Relaxed structures from a DFT study of I2 adsorbed on Si-terminated hexagonal MoSi2(10-11)

They can include metastable forms and reference structures, such as a clean host or a free molecule. Learned potentials proposed many of the starting structures, and made any amorphous part.

A slab (I2Mo18Si42), relaxed in rev-vdW-DF2 with the first 27 atoms held:
62
Lattice="10.3614 0 0 -1.1248 10.3002 0 0 0 25" pbc="T T F"
Si 4.466 0.665 6
Si 9.451 2.389 6.018
Si 7.545 4.098 6
Si 2.169 5.822 6.018
Si 0.262 7.532 6
Si 5.248 9.255 6.018
Si 1.502 1.751 6.596
Si 4.58 5.184 6.596
Si 7.659 8.617 6.596
Si 7.383 1.099 7.139
Mo 5.476 2.832 7.148
Si 0.1 4.532 7.139
Mo 8.555 6.265 7.148
Si 3.179 7.965 7.139
Mo 1.273 9.699 7.148
Mo 9.818 0.487 7.717
Mo 2.536 3.92 7.717
Mo 5.614 7.354 7.717
Si 3.408 1.566 8.296
Mo 8.417 3.292 8.287
Si 6.487 4.999 8.296
Mo 1.134 6.726 8.287
Si -0.796 8.433 8.296
Mo 4.213 10.159 8.287
Si 0.491 2.657 8.839
Si 3.57 6.09 8.839
Si 6.649 9.524 8.839
Si 1.391 0.369 9.368
Si 6.347 2.105 9.446
Si 4.466 3.806 9.38
Si 9.436 5.54 9.413
Si 7.545 7.234 9.363
Si 2.172 8.976 9.417
Si 8.744 1.471 10.045
Si 1.48 4.905 10.068
Si 4.567 8.354 10.086
Mo 2.355 2.542 10.531
Mo 5.426 5.996 10.459
Mo 8.504 9.416 10.469
Si 4.269 0.86 10.649
Si 7.339 4.255 10.622
Si 0.064 7.684 10.559
Mo 9.781 3.641 11.1
Mo 6.72 0.176 11.193
Mo 2.496 7.064 11.171
Mo 5.301 3.114 11.631
Mo 8.338 6.49 11.6
Mo 1.013 9.88 11.604
Si 0.177 1.267 11.806
Si 3.347 4.699 11.81
Si 6.479 8.134 11.82
Si 0.364 5.853 12.232
Si 3.446 9.254 12.221
Si 7.688 2.415 12.353
Si 1.36 3.541 12.819
Si 6.329 5.243 12.818
Si 4.521 6.839 12.813
Si 9.365 8.572 12.815
Si 7.644 10.275 12.843
Si 2.446 1.505 13.051
I 4.589 2.247 14.31
I 8.249 2.88 14.849

A slab (I2Mo18Si42), relaxed in rev-vdW-DF2 with the first 27 atoms held:
62
Lattice="10.3614 0 0 -1.1248 10.3002 0 0 0 25" pbc="T T F"
Si 4.466 0.665 6
Si 9.451 2.389 6.018
Si 7.545 4.098 6
Si 2.169 5.822 6.018
Si 0.262 7.532 6
Si 5.248 9.255 6.018
Si 1.502 1.751 6.596
Si 4.58 5.184 6.596
Si 7.659 8.617 6.596
Si 7.383 1.099 7.139
Mo 5.476 2.832 7.148
Si 0.1 4.532 7.139
Mo 8.555 6.265 7.148
Si 3.179 7.965 7.139
Mo 1.273 9.699 7.148
Mo 9.818 0.487 7.717
Mo 2.536 3.92 7.717
Mo 5.614 7.354 7.717
Si 3.408 1.566 8.296
Mo 8.417 3.292 8.287
Si 6.487 4.999 8.296
Mo 1.134 6.726 8.287
Si -0.796 8.433 8.296
Mo 4.213 10.159 8.287
Si 0.491 2.657 8.839
Si 3.57 6.09 8.839
Si 6.649 9.524 8.839
Si 1.391 0.373 9.365
Si 6.358 2.098 9.433
Si 4.47 3.801 9.372
Si 9.446 5.543 9.428
Si 7.549 7.241 9.373
Si 2.16 8.973 9.433
Si 8.763 1.479 10.085
Si 1.488 4.923 10.085
Si 4.582 8.34 10.086
Mo 2.342 2.564 10.465
Mo 5.424 5.979 10.467
Mo 8.495 9.42 10.475
Si 4.272 0.841 10.613
Si 7.356 4.272 10.581
Si 0.074 7.713 10.592
Mo 6.712 0.19 11.209
Mo 9.784 3.637 11.172
Mo 2.516 7.056 11.205
Mo 5.258 3.049 11.617
Mo 8.343 6.483 11.612
Mo 1.037 9.938 11.596
Si 0.313 1.296 11.823
Si 3.405 4.705 11.828
Si 6.472 8.128 11.833
Si 7.675 2.436 12.234
Si 0.38 5.854 12.245
Si 3.396 9.258 12.254
Si 8.801 0.033 12.834
Si 3.165 1.738 12.826
Si 1.474 3.466 12.82
Si 6.328 5.157 12.82
Si 4.604 6.848 12.825
Si 9.388 8.606 12.842
I 4.559 10.124 14.438
I 3.129 9.675 16.988

A slab (I2Mo18Si42), relaxed in rev-vdW-DF2 with the first 27 atoms held:
62
Lattice="10.3614 0 0 -1.1248 10.3002 0 0 0 25" pbc="T T F"
Si 4.466 0.665 6
Si 9.451 2.389 6.018
Si 7.545 4.098 6
Si 2.169 5.822 6.018
Si 0.262 7.532 6
Si 5.248 9.255 6.018
Si 1.502 1.751 6.596
Si 4.58 5.184 6.596
Si 7.659 8.617 6.596
Si 7.383 1.099 7.139
Mo 5.476 2.832 7.148
Si 0.1 4.532 7.139
Mo 8.555 6.265 7.148
Si 3.179 7.965 7.139
Mo 1.273 9.699 7.148
Mo 9.818 0.487 7.717
Mo 2.536 3.92 7.717
Mo 5.614 7.354 7.717
Si 3.408 1.566 8.296
Mo 8.417 3.292 8.287
Si 6.487 4.999 8.296
Mo 1.134 6.726 8.287
Si -0.796 8.433 8.296
Mo 4.213 10.159 8.287
Si 0.491 2.657 8.839
Si 3.57 6.09 8.839
Si 6.649 9.524 8.839
Si 1.385 0.365 9.366
Si 6.378 2.108 9.409
Si 4.473 3.803 9.367
Si 9.426 5.526 9.425
Si 7.545 7.236 9.401
Si 2.168 8.968 9.412
Si 1.467 4.9 10.028
Si 8.768 1.479 10.072
Si 4.569 8.325 10.059
Si 4.261 0.819 10.546
Mo 2.347 2.559 10.484
Mo 5.446 5.966 10.53
Si 0.088 7.668 10.514
Mo 8.495 9.407 10.544
Si 7.352 4.278 10.632
Mo 6.671 0.197 11.141
Mo 2.506 7.056 11.136
Mo 9.792 3.615 11.154
Mo 5.223 3.004 11.598
Mo 1.07 9.91 11.598
Mo 8.427 6.508 11.664
Si 0.366 1.293 11.843
Si 3.265 4.683 11.794
Si 6.43 8.111 11.803
Si 7.623 2.412 12.245
Si 0.468 5.789 12.202
Si 3.452 9.293 12.214
Si 8.671 0.219 12.688
Si -0.718 8.496 12.73
Si 3.206 1.698 12.823
Si 4.474 6.983 12.831
Si 1.47 3.429 12.888
Si 5.518 4.926 13.033
I 7.687 5.612 14.32
I 7.955 9.626 15.04

A slab (I2Mo18Si42), relaxed in rev-vdW-DF2 with the first 27 atoms held:
62
Lattice="10.3614 0 0 -1.1248 10.3002 0 0 0 25" pbc="T T F"
Si 4.466 0.665 6
Si 9.451 2.389 6.018
Si 7.545 4.098 6
Si 2.169 5.822 6.018
Si 0.262 7.532 6
Si 5.248 9.255 6.018
Si 1.502 1.751 6.596
Si 4.58 5.184 6.596
Si 7.659 8.617 6.596
Si 7.383 1.099 7.139
Mo 5.476 2.832 7.148
Si 0.1 4.532 7.139
Mo 8.555 6.265 7.148
Si 3.179 7.965 7.139
Mo 1.273 9.699 7.148
Mo 9.818 0.487 7.717
Mo 2.536 3.92 7.717
Mo 5.614 7.354 7.717
Si 3.408 1.566 8.296
Mo 8.417 3.292 8.287
Si 6.487 4.999 8.296
Mo 1.134 6.726 8.287
Si -0.796 8.433 8.296
Mo 4.213 10.159 8.287
Si 0.491 2.657 8.839
Si 3.57 6.09 8.839
Si 6.649 9.524 8.839
Si 1.391 0.373 9.365
Si 6.358 2.098 9.433
Si 4.471 3.802 9.372
Si 9.446 5.544 9.428
Si 7.549 7.241 9.373
Si 2.16 8.973 9.433
Si 8.763 1.479 10.085
Si 1.488 4.923 10.085
Si 4.582 8.34 10.086
Mo 2.342 2.564 10.465
Mo 5.424 5.979 10.467
Mo 8.495 9.421 10.475
Si 4.272 0.841 10.614
Si 7.356 4.272 10.581
Si 0.074 7.713 10.592
Mo 6.712 0.19 11.209
Mo 9.784 3.637 11.172
Mo 2.516 7.056 11.205
Mo 5.258 3.05 11.617
Mo 8.343 6.483 11.612
Mo 1.037 9.937 11.596
Si 0.314 1.296 11.823
Si 3.404 4.705 11.827
Si 6.472 8.128 11.833
Si 7.675 2.436 12.235
Si 0.38 5.854 12.246
Si 3.396 9.259 12.255
Si 8.802 0.033 12.834
Si 3.165 1.738 12.826
Si 1.474 3.465 12.82
Si 6.328 5.157 12.82
Si 4.603 6.847 12.825
Si 9.387 8.606 12.842
I 4.56 10.126 14.441
I 3.16 9.715 17.012
